Relaxed crystal structures

CaInIO6 (P-31c), relaxed in r2SCAN:
{"group": "P-31c", "cell": {"a": 5.365, "c": 9.751}, "sites": [["Ca", "2b", 0, 0, 0], ["In", "2c", "1/3", "2/3", 0.25], ["I", "2d", "2/3", "1/3", 0.25], ["O", "12i", 0.0397, 0.3845, 0.6401]]}
